Relaxed structures: In0.375Ga0.625As0.0625Sb0.9375/In0.8125Al0.1875As on In0.125Al0.875Sb(001)

Each layer is strained to the substrate's lattice, and an alloy is one quasirandom cell.

Bulk In0.8125Al0.1875As, strained in its (001) plane (In0.8125Al0.1875As), relaxed in r2SCAN+rVV10:
{"group": "C2", "cell": {"a": 12.42, "b": 12.42, "c": 11.533, "beta": 90.0}, "sites": [["Al", "2a", 0, 0.7459, 0], ["Al", "4c", 0.0002, 0.5021, 0.2474], ["As", "4c", 0.1134, 0.625, 0.8749], ["As", "4c", 0.1193, 0.6191, 0.367], ["As", "4c", 0.1195, 0.3807, 0.1329], ["As", "4c", 0.1198, 0.3815, 0.6357], ["As", "4c", 0.12, 0.8685, 0.1147], ["As", "4c", 0.1253, 0.1254, 0.8776], ["As", "4c", 0.1256, 0.8746, 0.6224], ["As", "4c", 0.1259, 0.1251, 0.3748], ["In", "2a", 0, 0.2546, 0], ["In", "2b", 0, 0.2547, 0.5], ["In", "2b", 0, 0.7455, 0.5], ["In", "4c", 0.0003, 0.9976, 0.2475], ["In", "4c", 0.2456, 0.5002, 0.5007], ["In", "4c", 0.2458, 0.5, 0], ["In", "4c", 0.2478, 0.7497, 0.7519], ["In", "4c", 0.248, 0.7502, 0.2469]]}

A superlattice of the two layers (5 Al, 26 As, 13 Ga, 30 In and 22 Sb atoms), relaxed in r2SCAN:
96
Lattice="8.7823 0 0 0 8.7823 0 0 0 36.1194" pbc="T T T"
Ga 4.468 4.421 0.764
In 8.701 4.443 0.841
In 8.685 8.723 0.787
In 4.462 8.758 0.807
Sb 2.32 4.452 2.266
Sb 2.185 8.73 2.376
Sb 6.449 4.419 2.522
Sb 6.567 8.759 2.635
In 2.231 2.236 3.934
Ga 6.536 2.232 4.031
In 2.332 6.552 4.094
Ga 6.451 6.554 4.132
Sb 8.712 2.304 5.523
Sb 8.703 6.487 5.547
Sb 4.45 2.19 5.638
As 4.478 6.582 5.668
In 8.77 0.008 7.12
Ga 8.761 4.393 7.119
Ga 4.421 4.478 7.057
Ga 4.427 8.685 7.063
Sb 2.211 4.408 8.572
Sb 6.578 4.404 8.61
Sb 2.319 8.763 8.672
Sb 6.481 8.767 8.71
Ga 2.248 2.227 10.124
Ga 6.545 2.227 10.131
Ga 2.231 6.553 10.154
Ga 6.559 6.553 10.155
Sb 8.775 2.18 11.581
Sb 8.775 6.595 11.59
Sb 4.407 2.301 11.683
Sb 4.406 6.477 11.694
In 4.419 0.005 13.266
Ga 4.428 4.382 13.302
In 8.741 4.396 13.29
In 8.726 8.768 13.339
Sb 2.291 4.391 14.817
Sb 2.219 8.77 14.937
Sb 6.488 4.395 14.971
Sb 6.527 8.762 15.087
Ga 6.538 2.222 16.512
In 2.23 2.229 16.561
In 2.342 6.539 16.587
Ga 6.453 6.541 16.577
Sb 8.693 6.577 17.994
Sb 8.663 2.2 18.07
As 4.501 6.478 18.129
Sb 4.505 2.291 18.177
In 4.454 8.668 19.644
In 8.727 4.428 19.726
Al 4.46 4.519 19.66
In 8.714 8.743 19.741
As 2.319 4.426 20.967
As 2.227 8.765 21.084
As 6.471 4.527 21.153
As 6.545 8.662 21.271
In 2.265 2.238 22.488
In 2.237 6.557 22.543
In 6.527 2.236 22.553
Al 6.546 6.557 22.602
As 0.019 2.205 23.908
As 8.693 6.577 23.879
As 4.48 6.486 24.011
As 4.378 2.298 24.081
Al 4.401 4.407 25.405
In 8.771 4.398 25.378
In 4.4 8.766 25.413
In 8.769 8.774 25.385
As 2.293 4.399 26.745
As 6.487 4.386 26.767
As 2.197 0 26.865
As 6.581 0.008 26.889
In 2.234 2.238 28.305
In 6.548 2.237 28.316
In 6.547 6.549 28.3
In 2.231 6.551 28.289
As 8.778 2.204 29.745
As 0.003 6.578 29.71
As 4.382 6.486 29.832
As 4.395 2.298 29.865
Al 4.396 4.408 31.209
In 8.768 4.408 31.199
In 4.396 8.769 31.222
In 8.765 8.764 31.208
As 2.291 4.388 32.551
As 6.482 4.491 32.592
As 2.195 0.009 32.676
As 6.575 8.686 32.718
In 6.564 2.237 34.035
Al 6.553 6.548 34.013
In 2.22 2.24 34.105
In 2.229 6.549 34.079
As 8.645 6.557 35.36
As 8.75 2.215 35.518
As 4.529 6.499 35.471
As 4.428 2.289 35.58
